Relaxed structures from a DFT study of a Si vacancy near the interface of Si4O5N2 on Si(001)

They can include metastable forms and reference structures, such as a clean host or a free molecule. Learned potentials proposed many of the starting structures, and made any amorphous part.

A periodic cell (H12N44O108Si307, charge -1, net moment 1 μB), relaxed in HSE06:
471
Lattice="11.5491 11.5491 0 -11.5491 11.5491 0 -0.5436 -0.5228 28.8671" pbc="T T T"
O -0.63 7.396 0.138
Si -1.898 15.104 0.072
O 0.433 11.626 0.219
O -0.657 18.841 0.159
O 3.3 11.421 0.349
Si -1.189 11.873 0.266
O -8.237 11.34 0.351
O -11.158 11.351 0.352
O -1.607 13.486 0.399
Si 10.298 11.386 0.537
Si -2.251 3.873 0.582
O 5.146 6.046 0.62
Si -6.589 11.272 0.631
Si 4.931 11.277 0.645
O 5.136 17.575 0.635
Si 2.267 3.575 0.664
Si -6.973 7.54 0.701
Si 4.567 7.551 0.692
Si 2.135 15.124 0.734
Si -6.248 14.845 0.812
Si 5.125 14.829 0.855
Si 2.269 7.611 1.041
Si -2.052 7.659 0.992
Si -2.088 18.846 1.031
Si -9.692 11.366 1.148
Si 1.828 11.477 1.115
Si 2.279 19.137 1.071
Si 9.561 13.349 1.842
O -5.971 8.089 1.86
O 5.554 8.093 1.865
Si -1.983 9.907 1.905
Si 1.835 5.536 2.041
Si -2.072 16.733 2.041
Si -6.037 16.788 2.043
Si -2.002 21.04 1.98
Si 5.466 16.78 2.068
Si 1.817 17.083 2.092
Si -2.146 5.646 2.181
Si -5.95 13.025 2.152
Si 5.464 13.015 2.174
Si -9.681 13.397 2.243
Si 1.779 9.499 2.328
Si -6 9.685 2.295
Si 5.524 9.685 2.301
Si 1.749 13.419 2.345
Si 1.823 20.986 2.407
Si -3.81 13.31 3.325
Si 7.579 13.282 3.281
Si -4.046 17.056 3.338
Si -0.178 1.869 3.416
Si -4.13 5.63 3.404
Si -0.135 5.584 3.412
Si 7.618 9.642 3.395
Si -3.911 9.743 3.381
Si -0.161 17.038 3.417
Si 3.687 5.563 3.517
Si -0.233 9.548 3.488
Si -0.342 13.366 3.487
Si -0.211 20.986 3.529
Si -7.794 13.287 3.605
Si 3.669 17.12 3.553
Si 3.651 9.6 3.715
Si 3.667 13.289 3.667
Si -7.845 9.579 3.751
Si 7.546 7.555 4.64
Si -4.032 7.656 4.675
Si 7.512 15.222 4.733
Si -0.197 7.548 4.762
Si 3.701 7.537 4.849
Si 11.367 11.448 4.78
Si 7.588 11.481 4.819
Si -4.062 15.18 4.774
Si -0.201 19.006 4.793
Si -0.17 3.724 4.85
Si -3.982 11.541 4.853
Si -0.172 11.466 4.853
Si -7.831 15.235 4.919
Si -0.17 15.212 4.892
Si 3.712 19.08 4.893
Si -7.885 11.472 5.048
Si 3.702 15.243 4.953
Si 3.634 11.454 5.07
Si 5.667 7.544 6.133
Si -2.132 7.553 6.116
Si -2.135 19.075 6.128
Si -2.126 3.712 6.162
Si 1.752 3.693 6.222
Si -5.884 7.581 6.18
Si 1.732 7.557 6.157
Si -9.869 11.443 6.239
Si -5.888 11.43 6.248
Si -2.082 11.439 6.219
Si 5.663 11.426 6.218
Si 9.483 11.449 6.19
Si -5.904 15.248 6.241
Si 5.661 15.237 6.221
Si -2.137 15.26 6.186
Si 1.732 19.072 6.177
Si 1.679 11.429 6.298
Si 1.744 15.239 6.264
Si -5.887 5.647 7.548
Si -2.121 5.649 7.526
Si -2.101 9.48 7.52
Si 5.641 9.467 7.524
Si 9.452 9.478 7.498
Si 1.712 21.025 7.517
Si 1.726 1.789 7.601
Si 1.745 5.646 7.555
Si 5.637 5.65 7.556
Si -5.931 9.489 7.569
Si 1.726 9.466 7.551
Si -5.922 13.329 7.603
Si -2.093 13.347 7.584
Si 1.733 13.336 7.634
Si 5.637 13.321 7.588
Si 9.46 13.349 7.566
Si -2.127 17.185 7.551
Si 1.753 17.186 7.592
Si -4.003 5.644 8.942
Si -0.188 5.644 8.912
Si 3.69 5.655 8.91
Si -7.904 9.493 8.868
Si -4.006 9.491 8.918
Si -0.184 9.485 8.906
Si 3.675 9.484 8.862
Si 7.549 9.491 8.899
Si -7.871 13.312 8.917
Si 3.694 13.309 8.924
Si 7.544 13.313 8.939
Si -4.019 17.194 8.947
Si -0.191 17.193 8.932
Si 3.711 17.196 8.916
Si -0.184 21.041 8.891
Si -0.179 1.786 8.951
Si -4.011 13.315 8.951
Si -0.183 13.334 8.968
Si 3.682 3.691 10.25
Si -0.17 -0.156 10.302
Si -4.019 3.691 10.265
Si -0.169 3.707 10.281
Si -7.886 7.603 10.259
Si -4.013 7.587 10.285
Si -0.168 7.591 10.272
Si 3.665 7.603 10.262
Si 7.535 7.591 10.28
Si -7.89 11.386 10.276
Si -4.02 11.395 10.323
Si -0.168 11.39 10.312
Si 3.676 11.378 10.273
Si 7.531 11.391 10.312
Si -4.027 15.243 10.272
Si 3.697 15.236 10.258
Si -0.169 15.255 10.295
Si -0.168 19.148 10.271
Si -2.104 3.652 11.606
Si 1.773 3.67 11.627
Si -2.08 7.612 11.627
Si -5.963 7.667 11.608
Si 5.589 7.667 11.609
Si -5.952 15.242 11.618
Si -2.109 15.204 11.611
Si 1.78 15.216 11.63
Si 5.609 15.242 11.622
Si -2.082 19.166 11.624
Si 1.75 7.568 11.655
Si -9.783 11.383 11.68
Si -5.983 11.393 11.656
Si -2.087 11.398 11.681
Si 1.775 11.379 11.677
Si 5.575 11.391 11.657
Si 9.462 11.398 11.675
Si 1.75 19.116 11.654
Si -2.06 5.619 12.834
Si -6.005 5.7 12.84
Si 5.543 5.699 12.839
Si -2.061 17.172 12.834
Si -2.1 1.768 13.044
Si 1.749 1.763 13.048
Si 1.761 5.595 12.958
Si -5.984 13.315 13.006
Si -2.1 13.318 13.047
Si 1.755 13.308 13.048
Si 5.572 13.313 13.008
Si 1.762 17.143 12.958
Si -9.745 9.468 13.076
Si -5.931 9.53 13.108
Si -2.096 9.499 13.073
Si 1.807 9.469 13.078
Si 5.621 9.529 13.11
Si 9.452 9.501 13.072
Si -4.026 5.778 14.028
Si -4.028 17.327 14.027
Si -0.207 5.446 14.243
Si -0.207 16.994 14.241
Si 3.702 5.676 14.299
Si 3.701 17.226 14.299
Si -0.18 1.716 14.43
Si -0.148 9.424 14.395
Si -4.065 13.28 14.369
Si -0.177 13.264 14.429
Si 7.487 13.279 14.372
Si -7.873 13.367 14.425
Si 3.68 13.366 14.426
Si -0.15 20.974 14.396
Si -7.834 9.462 14.521
Si 3.717 9.462 14.523
Si -3.99 9.629 14.508
Si 7.56 9.629 14.513
Si -4.217 3.866 15.274
Si -4.216 15.415 15.274
Si -0.12 7.367 15.527
Si -0.12 18.915 15.525
Si -4.013 7.546 15.576
Si 7.534 7.544 15.576
Si 3.612 3.813 15.735
Si 3.61 15.362 15.734
Si -0.265 3.62 15.824
Si -11.735 11.322 15.802
Si -0.184 11.32 15.801
Si -7.818 11.454 15.806
Si 3.734 11.455 15.809
Si -0.262 15.169 15.822
Si -7.806 7.472 15.863
Si 3.744 7.47 15.863
Si -3.931 11.541 16.047
Si 7.618 11.542 16.054
Si -2.484 3.864 16.741
Si -2.481 15.412 16.738
Si -2.061 7.082 16.768
Si -5.923 15.993 16.787
Si 5.622 15.995 16.782
Si -2.063 18.625 16.765
Si -5.759 6.796 16.935
Si 5.789 6.795 16.938
Si 1.696 6.876 16.918
Si 1.695 18.425 16.916
Si -9.804 11.739 17.014
Si 1.747 11.742 17.014
H -9.823 13.239 17.014
H 1.727 13.242 17.011
Si 1.704 4.371 17.052
Si 1.704 15.922 17.053
Si -5.976 11.512 17.302
Si 5.571 11.515 17.312
N -2.257 5.43 17.41
N -2.258 16.976 17.413
Si -1.874 11.512 17.466
Si 9.676 11.516 17.471
O -3.255 2.761 17.765
O -3.251 14.304 17.756
O 1.393 7.831 18.227
O -6.193 10.117 18.2
O 5.35 10.121 18.211
O 1.387 19.378 18.226
O -5.506 15.492 18.331
O 6.035 15.499 18.328
N -1.792 7.637 18.408
O -2.09 10.235 18.445
O 9.467 10.234 18.444
N -5.904 12.893 18.419
N 5.641 12.898 18.429
N -1.795 19.186 18.401
O -1.313 1.113 18.539
O 1.982 3.706 18.537
O -5.248 6.975 18.491
O 6.294 6.979 18.494
O -1.308 12.663 18.525
O 1.981 15.265 18.542
Si -4.647 14.139 18.591
Si 6.895 14.149 18.597
Si -1.853 6.013 18.945
Si -1.857 17.565 18.947
Si -2.17 8.944 19.414
Si -9.705 11.498 19.351
Si 1.842 11.502 19.351
Si -2.168 20.491 19.409
O -0.423 5.453 19.458
Si -7.124 9.945 19.542
O -0.428 17.01 19.468
O -8.132 8.67 19.557
O 3.413 8.674 19.574
Si 4.422 9.948 19.555
N -7.989 11.449 19.603
N 3.555 11.453 19.614
Si 1.807 8.372 19.685
Si 1.812 19.919 19.68
Si -7.008 12.872 19.784
Si 4.534 12.876 19.793
N 1.044 1.486 19.942
Si -4.408 7.063 19.876
N 1.044 13.042 19.937
Si -4.413 18.623 19.878
Si -0.68 1.312 20.039
Si 1.921 3.037 20.017
N -3.751 8.666 20.017
N 7.796 8.676 20.012
N -10.357 9.988 20.044
N 1.185 9.992 20.041
Si -0.681 12.873 20.026
Si 1.919 14.595 20.021
N -3.065 5.924 20.123
O -4.133 13.837 20.086
O 7.4 13.863 20.099
N -3.068 17.491 20.127
N -8.071 14.066 20.563
N 3.476 14.076 20.572
O 1.346 7.103 20.677
O -1.176 9.037 20.746
O 1.354 18.655 20.678
O -1.172 20.572 20.738
Si 0.438 5.7 20.815
O -6.143 9.709 20.801
O 5.409 9.712 20.811
O 7.549 11.249 20.818
Si 0.438 17.259 20.821
O -1.396 2.473 20.921
H -5.414 6.836 20.917
H 6.135 6.85 20.924
O -3.992 11.231 20.858
O -0.939 11.546 20.897
O 10.618 11.53 20.907
O -1.396 14.046 20.893
O 1.323 4.295 20.955
O 1.317 15.851 20.961
Si -4.545 9.728 21.083
Si 7.01 9.746 21.074
Si -0.099 10.2 21.171
Si -4.496 12.731 21.235
Si 7.041 12.738 21.23
Si -0.095 21.729 21.173
N -6.177 12.72 21.331
N 5.361 12.72 21.34
Si -2.544 5.631 21.73
Si -2.543 17.212 21.734
N -0.807 5.844 22.03
N -0.806 17.428 22.036
H -8.632 12.044 22.072
H 2.9 12.072 22.088
Si -7.672 13.15 22.062
Si 3.874 13.165 22.076
O -2.921 4.139 22.218
O -2.92 15.714 22.205
Si -2.298 2.657 22.28
Si -2.287 14.235 22.259
O -3.546 13.221 22.447
O 7.984 13.2 22.455
O -3.486 6.659 22.554
O -4.28 9.221 22.608
O 7.306 9.269 22.605
O -3.47 18.252 22.561
O -11.015 10.343 22.668
O 0.542 10.39 22.658
Si -4.366 7.767 23.319
Si 7.215 7.823 23.332
O -5.954 7.381 23.378
O 5.628 7.443 23.385
O -1.403 2.436 23.597
O -7.615 13.584 23.631
O 3.95 13.593 23.647
O -1.36 14.034 23.561
Si -0.597 6.133 23.721
Si -0.615 17.701 23.732
H 1.231 4.678 23.762
H 1.167 16.201 23.785
O -0.724 7.725 24.021
O -0.764 19.285 24.082
Si -10.562 10.867 24.164
Si 1.001 10.903 24.156
N 0.842 5.421 24.325
H -4.494 15.947 24.319
N 0.799 16.957 24.345
H -4.498 4.345 24.39
O -8.369 8.015 24.368
O 3.223 8.099 24.35
O -9.071 11.491 24.357
O 2.506 11.499 24.369
O -1.923 5.541 24.465
O -1.943 17.093 24.452
O 0.018 0.522 24.617
O 0.046 12.117 24.618
Si -6.877 7.467 24.708
Si 4.699 7.52 24.708
N -3.76 7.71 24.918
Si -7.987 12.581 24.9
Si 3.58 12.595 24.923
Si -1.09 13.215 24.929
N -3.734 19.307 24.937
Si -1.067 1.655 24.97
N 0.87 9.489 25.107
N 0.861 21.011 25.133
N -4.449 4.92 25.218
N -4.462 16.517 25.15
Si -3.185 6.069 25.34
Si -0.655 8.748 25.278
O -1.797 9.886 25.274
Si -3.193 17.643 25.323
O 4.592 6.032 25.379
O -6.677 11.77 25.384
O 4.908 11.821 25.431
O 4.595 17.543 25.411
Si -0.668 20.296 25.352
Si 2.18 8.501 25.547
O 9.769 9.91 25.453
O -2.408 12.438 25.455
O 9.209 12.466 25.648
Si 2.15 19.987 25.568
N -6.218 8.592 25.825
N 5.362 8.622 25.85
O -0.511 2.757 26.002
Si 1.342 5.534 25.977
Si -4.536 8.805 26.016
N -4.316 10.519 25.963
Si 1.258 17.032 26.01
Si 7.042 8.828 26.071
N 7.261 10.551 26.068
Si -2.679 10.98 26.103
O -8.505 13.508 26.119
O 3.031 13.504 26.14
O -0.629 14.259 26.064
Si -5.821 5.132 26.22
O 1.788 7.07 26.199
Si -5.825 16.691 26.16
O 1.716 18.571 26.232
Si 8.893 11.008 26.281
O 2.484 4.469 26.417
O 2.412 15.989 26.438
Si -5.661 11.418 26.616
O -0.693 7.916 26.654
O -8.634 9.303 26.683
O 2.935 9.366 26.672
Si 5.911 11.471 26.679
O -0.709 19.45 26.721
N -6.423 15.202 26.766
N 5.064 15.226 26.85
N -0.012 5.259 27.018
N -2.688 6.165 26.961
Si -8.117 14.83 27.014
N -0.104 16.744 27.041
N -2.714 17.683 26.952
Si 3.367 14.829 27.051
Si -7.129 9.067 27.192
Si 4.43 9.104 27.199
O -5.121 12.794 27.25
O 6.45 12.851 27.333
Si -0.387 3.612 27.367
Si -1.096 6.538 27.416
O -5.272 17.556 27.427
Si -1.131 18.055 27.431
O -5.245 6.024 27.459
O -4.131 8.389 27.531
Si -0.616 15.12 27.451
O 7.439 8.355 27.579
O -2.24 10.94 27.655
N -6.48 10.512 27.865
N 5.072 10.545 27.898
O 9.232 10.987 27.867
Si -5.379 14.281 27.861
Si -3.922 6.824 27.965
Si 6.038 14.297 27.981
Si -3.947 18.317 27.973
O 0.759 2.886 28.23
O -7.183 7.866 28.249
O -3.877 14.823 28.174
O -1.679 3.54 28.298
O 4.361 7.9 28.253
O 0.527 14.443 28.381
O -4.155 3.426 28.541
H 1.24 7.266 28.53
H 1.21 18.818 28.578
N -8.285 14.523 28.729
N 3.111 14.517 28.754

A periodic cell (H12N44O108Si307, charge -2), relaxed in HSE06:
471
Lattice="11.5491 11.5491 0 -11.5491 11.5491 0 -0.5436 -0.5228 28.8671" pbc="T T T"
O -0.629 7.403 0.146
Si -1.91 15.118 0.073
O 0.456 11.659 0.23
O -0.661 18.843 0.166
O -11.172 11.339 0.349
O -8.265 11.325 0.339
O 3.316 11.415 0.347
Si -1.169 11.897 0.301
O -1.62 13.502 0.336
Si 10.286 11.383 0.543
Si -2.253 3.878 0.587
O 5.146 6.043 0.621
Si -6.618 11.285 0.641
O 5.134 17.579 0.636
Si 2.254 3.577 0.668
Si -6.975 7.545 0.705
Si 4.568 7.549 0.696
Si 4.944 11.278 0.651
Si -6.269 14.828 0.827
Si 2.145 15.109 0.751
Si 5.128 14.828 0.859
Si -2.049 7.675 1.008
Si -2.091 18.839 1.043
Si 2.271 7.618 1.05
Si 1.85 11.503 1.129
Si 2.278 19.135 1.079
Si -9.71 11.361 1.15
Si 9.555 13.351 1.843
O -5.968 8.096 1.857
O 5.564 8.094 1.86
Si -1.978 9.929 1.92
Si 1.832 5.54 2.045
Si -2.074 16.723 2.049
Si -6.036 16.78 2.042
Si -2.007 21.035 1.986
Si 5.463 16.783 2.069
Si 1.816 17.078 2.095
Si 1.832 1.848 2.241
Si -2.148 5.652 2.184
Si -6.024 13.019 2.184
Si 5.494 13.014 2.174
Si 1.779 9.511 2.329
Si -5.999 9.694 2.293
Si 5.528 9.683 2.306
Si 1.8 13.425 2.387
Si 1.82 20.985 2.413
Si -3.829 13.31 3.187
Si -0.364 13.347 3.343
Si 7.591 13.281 3.28
Si -4.051 17.035 3.345
Si -0.197 1.869 3.417
Si -4.132 5.635 3.406
Si -0.137 5.589 3.416
Si 7.617 9.636 3.404
Si -3.912 9.763 3.385
Si -0.158 17.013 3.425
Si 3.686 5.561 3.517
Si -0.225 9.57 3.503
Si -0.214 20.977 3.535
Si -7.854 13.288 3.61
Si 3.668 17.117 3.557
Si 3.653 9.601 3.716
Si 3.717 13.287 3.668
Si -7.844 9.583 3.752
Si -4.004 19.091 4.64
Si -4.035 7.668 4.67
Si -4.08 15.124 4.739
Si 7.513 15.224 4.732
Si 3.701 7.537 4.848
Si -0.195 7.559 4.76
Si 11.365 11.444 4.781
Si -0.143 11.522 4.821
Si 7.591 11.48 4.822
Si -3.99 11.599 4.806
Si -0.157 15.137 4.838
Si -0.201 18.991 4.791
Si -0.173 3.726 4.851
Si -7.84 15.235 4.923
Si 3.713 19.081 4.893
Si 3.71 15.24 4.957
Si -7.89 11.473 5.054
Si 3.644 11.454 5.074
Si 5.667 7.54 6.133
Si -2.133 7.561 6.11
Si -2.133 15.235 6.135
Si -2.135 19.065 6.126
Si -2.127 3.716 6.163
Si 1.748 3.696 6.225
Si -5.883 7.584 6.18
Si 1.733 7.558 6.157
Si -9.872 11.437 6.242
Si -5.875 11.434 6.23
Si 5.668 11.423 6.222
Si 9.484 11.445 6.193
Si -2.077 11.461 6.168
Si -5.899 15.247 6.229
Si 1.732 15.234 6.244
Si 5.665 15.242 6.225
Si 1.731 19.068 6.176
Si 1.679 11.427 6.29
Si -2.121 5.656 7.523
Si -2.101 9.505 7.491
Si 1.732 9.47 7.547
Si 5.644 9.463 7.526
Si 9.453 9.47 7.497
Si -2.125 17.157 7.522
Si 1.71 21.02 7.518
Si 1.725 1.788 7.6
Si 1.743 5.649 7.556
Si 5.634 5.643 7.55
Si -5.884 5.651 7.55
Si -5.931 9.498 7.559
Si -5.924 13.329 7.593
Si -2.092 13.345 7.562
Si 1.739 13.336 7.624
Si 5.639 13.322 7.589
Si 9.461 13.35 7.566
Si 1.756 17.175 7.583
Si -4.001 5.648 8.942
Si -0.19 5.649 8.911
Si 3.691 5.655 8.909
Si -7.902 9.493 8.865
Si -4.001 9.499 8.902
Si -0.187 9.492 8.89
Si 3.676 9.481 8.863
Si 7.551 9.486 8.899
Si -7.869 13.311 8.912
Si -4.008 13.315 8.936
Si 3.694 13.31 8.921
Si 7.545 13.313 8.94
Si -4.013 17.185 8.93
Si -0.193 17.185 8.916
Si 3.71 17.196 8.913
Si -0.185 21.036 8.892
Si -0.179 1.787 8.951
Si -0.183 13.334 8.952
Si 3.683 3.689 10.246
Si -0.17 -0.158 10.3
Si -4.017 3.693 10.264
Si -0.169 3.709 10.28
Si -7.885 7.603 10.256
Si -4.01 7.596 10.277
Si -0.17 7.6 10.264
Si 3.666 7.602 10.262
Si 7.54 7.581 10.272
Si -7.89 11.386 10.272
Si -4.019 11.397 10.313
Si -0.167 11.393 10.302
Si 3.677 11.378 10.27
Si 7.533 11.389 10.31
Si -4.025 15.239 10.263
Si 3.698 15.236 10.255
Si -0.168 15.251 10.285
Si -0.169 19.139 10.263
Si -2.103 3.654 11.605
Si 1.774 3.67 11.625
Si -2.08 7.616 11.623
Si -5.96 7.67 11.603
Si 5.593 7.662 11.605
Si -5.949 15.241 11.612
Si -2.107 15.202 11.604
Si 1.779 15.216 11.624
Si 5.61 15.243 11.62
Si 1.749 19.113 11.648
Si -2.08 19.162 11.62
Si 1.748 7.572 11.65
Si -9.783 11.383 11.677
Si -5.98 11.393 11.65
Si -2.086 11.4 11.674
Si 1.774 11.38 11.671
Si 5.576 11.391 11.655
Si 9.463 11.397 11.674
Si -2.059 5.622 12.831
Si -6.002 5.703 12.836
Si 5.546 5.696 12.837
Si -2.059 17.168 12.831
Si -2.099 1.768 13.043
Si 1.749 1.763 13.046
Si 1.761 5.597 12.954
Si -5.982 13.314 13.002
Si -2.1 13.318 13.043
Si 1.755 13.309 13.043
Si 5.573 13.314 13.006
Si 1.762 17.142 12.954
Si -9.745 9.466 13.072
Si -5.929 9.532 13.104
Si -2.095 9.502 13.07
Si 1.806 9.471 13.075
Si 5.623 9.527 13.106
Si 9.453 9.498 13.069
Si -4.025 5.78 14.027
Si -4.026 17.325 14.026
Si -0.207 5.448 14.241
Si -0.206 16.994 14.239
Si 3.702 5.677 14.296
Si 3.703 17.227 14.296
Si -0.179 1.716 14.429
Si -0.148 9.427 14.395
Si -4.064 13.28 14.367
Si -0.177 13.264 14.426
Si 7.488 13.28 14.371
Si -7.872 13.367 14.422
Si 3.68 13.366 14.423
Si -0.149 20.973 14.394
Si -7.833 9.462 14.517
Si 3.718 9.461 14.519
Si -3.989 9.63 14.507
Si 7.561 9.627 14.51
Si -4.215 3.867 15.273
Si -4.214 15.414 15.274
Si -0.119 7.369 15.527
Si -0.12 18.914 15.525
Si -4.011 7.547 15.575
Si -4.012 19.091 15.575
Si 3.612 3.813 15.733
Si 3.611 15.362 15.732
Si -0.264 3.622 15.822
Si -11.735 11.321 15.801
Si -0.185 11.323 15.802
Si -7.818 11.454 15.804
Si 3.735 11.454 15.807
Si -0.261 15.169 15.821
Si -7.804 7.472 15.861
Si 3.746 7.471 15.861
Si -3.93 11.542 16.047
Si 7.619 11.541 16.053
Si -2.483 3.866 16.741
Si -2.48 15.411 16.739
Si -2.06 7.082 16.769
Si -5.923 15.992 16.785
Si 5.623 15.996 16.781
Si -2.061 18.625 16.766
Si -5.758 6.797 16.935
Si 5.791 6.794 16.937
Si 1.698 6.876 16.916
Si 1.697 18.425 16.915
Si -9.803 11.739 17.013
Si 1.747 11.742 17.013
H -9.823 13.239 17.016
H 1.73 13.242 17.015
Si 1.705 4.371 17.051
Si 1.705 15.921 17.052
Si -5.976 11.512 17.302
Si 5.571 11.515 17.31
N -2.257 5.431 17.413
N -2.256 16.975 17.416
Si -1.873 11.514 17.469
Si 9.676 11.515 17.471
O -3.255 2.761 17.765
O -3.251 14.305 17.759
O 1.394 7.83 18.228
O -6.194 10.118 18.202
O 5.35 10.122 18.211
O 1.39 19.376 18.228
O -5.507 15.492 18.331
O 6.035 15.498 18.328
N -1.792 7.638 18.41
O -2.087 10.236 18.448
O 9.469 10.233 18.446
N -5.905 12.894 18.421
N 5.64 12.898 18.428
N -1.793 19.186 18.404
O -1.314 1.112 18.541
O 1.981 3.708 18.539
O -5.248 6.975 18.492
O 6.297 6.978 18.494
O -1.311 12.665 18.533
O 1.981 15.264 18.543
Si -4.647 14.14 18.592
Si 6.895 14.148 18.595
Si -1.854 6.014 18.948
Si -1.856 17.565 18.949
Si -2.168 8.944 19.416
Si -9.706 11.498 19.351
Si 1.841 11.502 19.35
Si -2.167 20.491 19.411
O -0.425 5.454 19.463
Si -7.124 9.946 19.544
O -0.428 17.009 19.473
O -8.132 8.671 19.562
O 3.414 8.675 19.576
Si 4.422 9.949 19.555
N -7.99 11.45 19.605
N 3.554 11.453 19.614
Si 1.807 8.372 19.686
Si 1.812 19.919 19.682
Si -7.009 12.872 19.786
Si 4.533 12.876 19.792
N 1.043 1.487 19.942
Si -4.408 7.065 19.878
N 1.043 13.042 19.94
Si -4.412 18.622 19.88
Si -0.681 1.312 20.04
Si 1.92 3.039 20.018
N -3.751 8.669 20.019
N 7.797 8.676 20.014
N -10.357 9.988 20.045
N 1.186 9.992 20.042
Si -0.682 12.873 20.032
Si 1.918 14.595 20.021
N -3.066 5.927 20.127
O -4.134 13.84 20.088
O 7.401 13.862 20.097
N -3.067 17.49 20.13
N -8.072 14.067 20.566
N 3.476 14.076 20.572
O 1.346 7.104 20.679
O -1.174 9.036 20.748
O 1.354 18.655 20.68
O -1.172 20.574 20.742
Si 0.437 5.702 20.82
O -6.142 9.711 20.803
O 5.409 9.713 20.811
O 7.55 11.248 20.821
Si 0.437 17.259 20.826
O -1.398 2.474 20.921
H -5.415 6.84 20.919
H 6.134 6.85 20.923
O -3.993 11.234 20.857
O -0.939 11.543 20.899
O 10.618 11.531 20.908
O -1.394 14.042 20.908
O 1.322 4.296 20.957
O 1.317 15.85 20.962
Si -4.544 9.73 21.085
Si 7.01 9.745 21.077
Si -0.097 10.198 21.174
Si -4.497 12.733 21.237
Si 7.041 12.738 21.23
Si -0.094 21.731 21.176
N -6.178 12.721 21.332
N 5.362 12.719 21.338
Si -2.545 5.637 21.736
Si -2.543 17.212 21.738
N -0.808 5.85 22.035
N -0.806 17.428 22.041
H -8.633 12.046 22.073
H 2.901 12.07 22.087
Si -7.672 13.151 22.065
Si 3.875 13.164 22.076
O -2.92 4.143 22.219
O -2.92 15.713 22.208
Si -2.299 2.659 22.282
Si -2.288 14.233 22.273
O -3.551 13.221 22.451
O 7.982 13.204 22.455
O -3.487 6.666 22.556
O -4.278 9.226 22.61
O 7.304 9.269 22.607
O -3.472 18.254 22.56
O -11.012 10.349 22.669
O 0.546 10.391 22.66
Si -4.364 7.774 23.327
Si 7.213 7.822 23.336
O -5.951 7.389 23.384
O 5.627 7.443 23.387
O -1.404 2.435 23.597
O -7.613 13.584 23.633
O 3.952 13.593 23.646
O -1.372 14.032 23.581
Si -0.599 6.143 23.727
Si -0.616 17.702 23.739
H 1.224 4.683 23.769
H 1.14 16.178 23.804
O -0.728 7.735 24.025
O -0.762 19.285 24.088
Si -10.56 10.87 24.169
Si 1.001 10.906 24.16
N 0.839 5.431 24.329
H -4.492 15.941 24.331
N 0.798 16.956 24.349
H -4.496 4.355 24.395
O -8.365 8.02 24.369
O 3.224 8.099 24.352
O -9.068 11.494 24.36
O 2.506 11.504 24.368
O -1.926 5.55 24.468
O -1.948 17.094 24.451
O 0.021 0.527 24.619
O 0.045 12.12 24.616
Si -6.873 7.476 24.717
Si 4.699 7.519 24.713
N -3.758 7.72 24.925
Si -7.983 12.584 24.908
Si 3.582 12.597 24.925
N -3.734 19.308 24.939
Si -1.068 1.658 24.974
Si -1.087 13.217 24.951
N 0.871 9.492 25.109
N 0.862 21.013 25.133
N -4.447 4.929 25.224
N -4.464 16.518 25.156
Si -0.656 8.755 25.288
O -1.796 9.893 25.291
Si -3.194 17.643 25.33
O 4.592 6.03 25.381
Si -3.185 6.078 25.35
O -6.672 11.775 25.391
O 4.908 11.82 25.432
O 4.6 17.552 25.417
Si -0.666 20.297 25.359
O 9.772 9.912 25.457
O -2.395 12.441 25.497
Si 2.183 8.505 25.55
O 9.211 12.465 25.649
Si 2.152 19.991 25.57
N -6.216 8.603 25.831
N 5.362 8.62 25.854
O -0.517 2.765 26
Si 1.34 5.539 25.984
Si -4.534 8.814 26.028
N -4.309 10.528 25.987
Si 1.258 17.034 26.017
Si 7.042 8.829 26.075
N 7.261 10.552 26.063
Si -2.668 10.981 26.146
O -8.506 13.513 26.12
O 3.033 13.51 26.137
O -0.609 14.266 26.072
Si -5.819 5.137 26.229
O 1.791 7.075 26.203
Si -5.827 16.691 26.17
O 1.715 18.574 26.228
Si 8.891 11.008 26.285
O 2.479 4.47 26.414
O 2.415 15.991 26.438
Si -5.66 11.425 26.632
O -0.688 7.917 26.658
O -8.634 9.309 26.682
O 2.94 9.373 26.669
Si 5.912 11.471 26.68
O -0.706 19.452 26.727
N -6.429 15.207 26.78
N 5.066 15.229 26.85
N -0.014 5.264 27.022
N -2.687 6.173 26.969
Si -8.123 14.835 27.023
N -0.1 16.748 27.05
N -2.711 17.688 26.956
Si 3.369 14.833 27.055
Si -7.131 9.075 27.2
Si 4.431 9.105 27.205
O -5.12 12.804 27.259
O 6.45 12.854 27.329
Si -0.392 3.617 27.369
Si -1.096 6.544 27.426
O -5.271 17.566 27.427
Si -1.129 18.057 27.44
O -5.241 6.026 27.467
O -4.133 8.391 27.54
Si -0.613 15.123 27.468
O 7.444 8.358 27.581
O -2.218 10.914 27.69
N -6.492 10.523 27.875
N 5.082 10.542 27.899
O 9.22 10.988 27.871
Si -5.388 14.285 27.882
Si -3.92 6.829 27.979
Si 6.039 14.299 27.984
Si -3.945 18.32 27.98
O 0.752 2.887 28.228
O -7.189 7.864 28.245
O -3.892 14.85 28.177
O -1.684 3.546 28.298
O 4.354 7.898 28.252
O 0.528 14.445 28.399
O -4.153 3.429 28.54
H 1.247 7.264 28.537
H 1.212 18.818 28.584
N -8.299 14.53 28.732
N 3.116 14.516 28.754
